Relaxed surfaces of SrTa2O6 (Pbcn)

Miller indices refer to the conventional cell with roughly a = 15.4 Å, b = 5.9 Å, c = 5.3 Å. A slab's termination, or an adsorbate's site, needn't be the most stable one. Unless it was free, the lattice is the bulk crystal's, which may come from another functional.

A (010) slab (48 O, 8 Sr and 16 Ta atoms), relaxed in r2SCAN:
72
Lattice="5.2882 0 0 0 15.4615 0 0 0 26.5115" pbc="T T F"
O 4.832 1.775 7.563
O 3.1 13.687 7.563
O 0.533 6.11 7.924
O 2.111 9.351 7.924
O 2.237 3.709 8.217
O 0.407 11.752 8.217
Sr 3.966 7.731 8.516
Sr 1.322 0 8.742
Ta 3.778 2.631 8.719
Ta 4.155 12.831 8.719
Ta 1.191 5.054 9.198
Ta 1.454 10.407 9.198
O 3.103 1.289 9.729
O 4.869 3.881 9.654
O 3.063 11.581 9.654
O 4.829 14.172 9.729
O 2.733 6.069 9.806
O 5.199 9.393 9.806
O 0.071 6.092 10.631
O 2.573 9.37 10.631
O 0.571 1.494 10.895
O 2.073 13.967 10.895
O 2.145 3.961 11.138
O 0.499 11.5 11.138
Ta 3.819 5.159 11.341
Ta 4.113 10.303 11.341
Sr 3.966 0 11.65
Sr 1.322 7.731 11.937
Ta 1.096 2.637 12.169
Ta 1.548 12.824 12.169
O 4.75 3.846 12.435
O 3.183 11.616 12.435
O 3.3 6.354 12.566
O 4.632 9.108 12.566
O 2.606 1.674 12.909
O 0.038 13.788 12.909
O 5.25 1.674 13.603
O 2.682 13.788 13.603
O 0.656 6.354 13.946
O 1.988 9.108 13.946
O 2.106 3.846 14.077
O 0.538 11.616 14.077
Ta 3.74 2.637 14.342
Ta 4.192 12.824 14.342
Sr 3.966 7.731 14.575
Sr 1.322 0 14.861
Ta 1.175 5.159 15.171
Ta 1.469 10.303 15.171
O 4.789 3.961 15.373
O 3.143 11.5 15.373
O 3.216 1.494 15.617
O 4.717 13.967 15.617
O 2.716 6.092 15.88
O 5.217 9.37 15.88
O 0.089 6.069 16.705
O 2.555 9.393 16.705
O 0.459 1.289 16.783
O 2.185 14.172 16.783
O 2.225 3.881 16.857
O 0.419 11.581 16.857
Ta 3.835 5.054 17.314
Ta 4.098 10.407 17.314
Sr 3.966 0 17.77
Ta 1.134 2.631 17.793
Ta 1.511 12.831 17.793
Sr 1.322 7.731 17.996
O 4.881 3.709 18.294
O 3.051 11.752 18.294
O 3.177 6.11 18.588
O 4.755 9.351 18.588
O 2.188 1.775 18.948
O 0.456 13.687 18.948

A (311) slab (96 O, 16 Sr and 32 Ta atoms), relaxed in r2SCAN:
144
Lattice="7.9369 0 0 2.6336 19.4683 0 0 0 27.9556" pbc="T T F"
O 8.152 14.79 7.694
O 7.361 0.939 7.887
O 1.647 7.761 8.349
O 8.299 17.651 8.323
O 5.904 4.69 8.438
O 0.718 5.282 8.386
O 8.997 10.781 8.414
O 5.209 14.367 8.359
O 5.402 17.275 8.635
O 2.669 16.99 8.722
O 3.608 0.591 8.767
Sr 6.944 12.69 8.767
O 3.12 4.315 8.889
O 6.538 9.756 8.896
Sr 5.342 2.384 9.042
Ta 8.464 9.126 9.042
Ta 8.913 15.636 9.027
Ta 9.985 18.94 8.964
Ta 2.409 5.986 9.084
O 2.685 14.63 9.083
Ta 4.304 15.733 9.111
Sr 1.524 2.272 9.173
O 4.118 7.045 9.157
Sr 2.921 12.204 9.324
Ta 6.784 18.39 9.322
O 6.972 7.355 9.385
Ta 7.118 5.394 9.493
Ta 5.209 8.522 9.636
O 3.977 9.871 9.779
O 0.794 0.027 10.033
O 8.532 19.457 10.078
O 8.476 13.839 10.18
O 7.583 16.314 10.33
O 7.637 3.629 10.379
O 5.042 12.736 10.749
O 1.738 6.021 10.83
O 8.924 9.287 10.788
O 4.61 15.768 10.986
O 6.312 18.308 11.203
O 6.249 5.536 11.407
O 2.605 2.462 11.522
O 5.346 2.757 11.535
O 5.393 8.25 11.524
O 2.207 12.135 11.65
Ta 8.867 13.364 12.031
O 9.893 15.055 11.985
Sr 3.099 9.844 12.125
O 7.36 12.098 12.145
Ta 6.706 16.472 12.089
Sr 1.83 0.1 12.264
Ta 7.152 3.39 12.287
O 2.717 17.767 12.275
Ta 5.578 12.945 12.446
O 6.818 14.545 12.427
O 7.799 1.74 12.502
Ta 4.972 6.497 12.462
Sr 7.304 9.685 12.537
Sr 8.688 19.41 12.496
O 3.714 4.97 12.584
Ta 3.375 16.129 12.599
Ta 3.837 2.986 12.719
Ta 1.696 6.175 12.808
O 3.229 7.427 12.778
O 0.657 4.494 13.028
O 8.366 7.423 13.042
O 5.03 11.181 13.181
O 5.176 16.842 13.223
O 7.97 17.131 13.165
O 4.213 13.973 13.428
O 4.105 1.139 13.454
O 5.935 3.598 13.874
O 9.308 10.298 13.888
O 5.676 6.774 14.068
O 9.049 13.474 14.082
O 2.834 3.099 14.528
O 2.942 15.933 14.502
O 1.871 0.23 14.733
O 2.017 5.891 14.774
O 9.647 19.409 14.79
O 6.618 9.649 14.914
O 6.39 12.578 14.928
Ta 5.351 10.897 15.147
O 3.818 9.645 15.177
Ta 3.21 14.086 15.236
Ta 3.672 0.943 15.357
Sr 7.679 7.387 15.419
O 3.333 12.102 15.371
O 8.165 2.527 15.529
Ta 1.469 4.127 15.51
Ta 2.075 10.575 15.494
O 7.185 15.332 15.453
Sr 8.929 17.131 15.459
Ta 7.831 13.682 15.668
Sr 5.217 16.972 15.692
O 6.964 18.773 15.681
O 7.624 4.974 15.81
Sr 3.947 7.228 15.831
Ta 0.341 0.6 15.867
Ta 6.116 3.708 15.925
O 5.091 2.017 15.97
O 4.84 4.937 16.305
O 1.654 8.822 16.432
O 9.637 14.315 16.421
O 4.442 14.61 16.434
O 8.735 11.536 16.549
O 3.369 18.232 16.753
O 2.437 1.304 16.97
O 5.309 11.051 17.126
O 2.005 4.336 17.206
O 6.06 7.785 17.168
O 7.401 0.758 17.625
O 7.346 13.443 17.576
O 6.508 3.233 17.776
O 6.253 17.045 17.923
O 9.085 17.083 17.877
O 3.07 7.201 18.176
Ta 1.838 8.55 18.319
Ta 7.865 11.678 18.463
Sr 4.126 4.868 18.631
O 8.012 9.717 18.571
Ta 2.897 18.151 18.633
Ta 2.743 1.339 18.844
O 2.929 10.027 18.799
Sr 5.523 14.8 18.782
Ta 6.071 1.436 18.929
O 4.362 2.442 18.873
Ta 6.519 7.946 18.913
Ta 4.638 11.086 18.872
Sr 9.642 14.688 18.913
Ta 7.632 17.601 18.991
O 8.445 7.316 19.06
O 3.927 12.757 19.067
O 4.378 0.082 19.233
Sr 8.04 4.382 19.189
O 3.439 16.481 19.188
O 4.278 19.265 19.321
O 5.987 6.291 19.541
O 9.08 12.382 19.518
O 1.838 2.705 19.597
O 5.4 9.311 19.607
O 6.329 11.79 19.57
O 9.318 18.89 19.633
O 7.623 16.133 20.069
O 6.831 2.282 20.262

A (110) slab (48 O, 8 Sr and 16 Ta atoms), relaxed in r2SCAN:
72
Lattice="5.2882 0 0 0 16.5556 0 0 0 26.318" pbc="T T F"
O 2.28 8.007 7.556
O 0.365 16.285 7.556
O 4.816 2.309 8.639
O 3.116 10.587 8.639
Ta 0.864 0.976 8.731
O 0.506 5.065 8.693
Ta 1.78 9.254 8.731
O 2.138 13.343 8.693
Sr 3.909 6.624 8.815
Sr 4.023 14.902 8.815
O 2.693 0.409 9.181
O 5.24 8.686 9.181
O 1.977 2.744 9.832
O 0.667 11.022 9.832
O 5.219 0.329 10.225
O 2.713 8.607 10.225
Ta 3.668 1.819 10.298
Ta 0.952 4.411 10.277
Ta 4.264 10.097 10.298
Ta 1.692 12.689 10.277
O 2.557 5.468 10.562
O 0.087 13.746 10.562
O 4.59 3.411 11.032
O 3.342 11.689 11.032
O 5.189 5.828 11.262
O 2.743 14.106 11.262
O 3.241 1.069 11.901
O 4.691 9.347 11.901
Sr 1.27 7.728 12.065
Sr 1.374 16.005 12.065
Ta 3.664 5.102 12.283
Ta 4.268 13.38 12.283
O 1.968 4.021 12.559
O 0.676 12.299 12.559
O 3.262 6.68 13.044
O 4.67 14.958 13.044
O 0.618 1.597 13.274
O 2.026 9.875 13.274
O 4.612 4.257 13.759
O 3.32 12.534 13.759
Ta 1.02 3.176 14.035
Ta 1.624 11.453 14.035
Sr 3.915 0.55 14.253
Sr 4.018 8.828 14.253
O 0.597 7.209 14.417
O 2.047 15.487 14.417
O 2.545 2.45 15.056
O 0.099 10.728 15.056
O 1.946 4.867 15.286
O 0.698 13.144 15.286
O 5.202 2.81 15.756
O 2.731 11.087 15.756
Ta 3.596 3.867 16.041
Ta 1.024 6.459 16.02
Ta 4.336 12.145 16.041
Ta 1.62 14.737 16.02
O 2.575 7.949 16.093
O 0.069 16.227 16.093
O 4.621 5.534 16.486
O 3.311 13.812 16.486
O 0.049 7.869 17.137
O 2.596 16.147 17.137
Sr 1.265 1.654 17.503
Sr 1.379 9.932 17.503
O 3.151 3.213 17.625
Ta 3.508 7.302 17.587
O 4.782 11.491 17.625
Ta 4.424 15.58 17.587
O 2.172 5.969 17.679
O 0.472 14.247 17.679
O 4.924 0.271 18.762
O 3.009 8.549 18.762

A (310) slab (72 O, 12 Sr and 24 Ta atoms), relaxed in r2SCAN:
108
Lattice="5.2882 0 0 0 23.5439 0 0 0 26.4189" pbc="T T F"
O 3.66 4.881 7.07
O 4.273 16.653 7.07
O 4.043 1.847 7.413
O 3.89 13.619 7.413
O 5.281 10.531 7.69
O 2.651 22.303 7.69
Ta 3.815 0.045 8.226
Ta 3.598 3.544 8.185
Sr 3.977 8.462 8.237
Ta 4.117 11.817 8.226
Ta 4.334 15.315 8.185
Sr 3.956 20.234 8.237
O 2.714 10.672 8.43
O 5.218 22.444 8.43
O 1.834 3.37 8.824
O 0.513 6.915 8.834
O 0.81 15.142 8.824
O 2.131 18.687 8.834
O 4.576 4.019 9.773
O 3.356 15.791 9.773
O 3.232 0.414 9.907
O 4.7 12.186 9.907
O 2.588 8.132 10.283
O 0.056 19.904 10.283
Sr 1.313 10.756 10.368
Sr 1.331 22.528 10.368
O 0.543 1.436 10.53
Ta 0.993 7.046 10.535
O 2.101 13.208 10.53
Ta 1.651 18.818 10.535
Ta 0.992 3.169 10.564
Ta 1.652 14.941 10.564
O 5.19 8.749 10.774
O 2.742 20.521 10.774
O 1.943 5.356 10.908
O 0.701 17.128 10.908
O 4.602 6.409 11.557
O 3.33 18.181 11.557
O 2.535 3.025 11.73
O 0.109 14.797 11.73
Ta 3.627 4.764 11.91
Ta 4.306 16.536 11.91
Ta 3.66 8.606 11.988
O 3.192 10.326 11.96
Ta 4.272 20.378 11.988
O 4.741 22.098 11.96
Sr 3.978 0.997 12.169
O 5.164 3.588 12.195
Sr 3.954 12.769 12.169
O 2.768 15.36 12.195
O 1.971 7.742 12.734
O 0.673 19.514 12.734
O 0.546 11.271 12.795
O 2.098 23.043 12.795
O 3.19 4.964 13.624
O 4.742 16.736 13.624
O 4.616 8.494 13.684
O 3.317 20.265 13.684
O 0.124 0.875 14.224
O 2.52 12.647 14.224
Sr 1.31 3.467 14.25
Sr 1.334 15.238 14.25
Ta 1.016 7.629 14.431
Ta 1.628 19.401 14.431
O 0.547 5.909 14.459
Ta 0.982 11.471 14.509
O 2.097 17.681 14.459
Ta 1.662 23.243 14.509
O 2.753 1.438 14.689
O 5.179 13.21 14.689
O 1.958 9.826 14.862
O 0.686 21.598 14.862
O 4.588 10.879 15.511
O 3.345 22.651 15.511
O 2.546 7.486 15.645
O 0.098 19.258 15.645
Ta 4.296 1.295 15.855
O 4.745 3.027 15.889
Ta 3.637 9.189 15.884
Ta 3.636 13.067 15.855
O 3.187 14.799 15.889
Ta 4.295 20.961 15.884
Sr 3.957 5.48 16.051
O 5.232 8.103 16.136
Sr 3.975 17.252 16.051
O 2.701 19.875 16.136
O 2.056 4.049 16.512
O 0.588 15.821 16.512
O 0.712 0.444 16.646
O 1.932 12.216 16.646
O 3.455 1.093 17.595
O 3.157 9.32 17.585
O 4.478 12.865 17.595
O 4.775 21.092 17.585
O 0.07 5.563 17.989
O 2.574 17.335 17.989
Ta 1.69 0.92 18.234
Ta 1.473 4.418 18.193
Sr 1.332 7.774 18.182
Ta 0.954 12.692 18.234
Ta 1.171 16.19 18.193
Sr 1.312 19.546 18.182
O 2.637 5.704 18.728
O 0.007 17.476 18.728
O 1.246 2.616 19.006
O 1.398 14.388 19.006
O 1.016 11.354 19.349
O 1.629 23.126 19.349
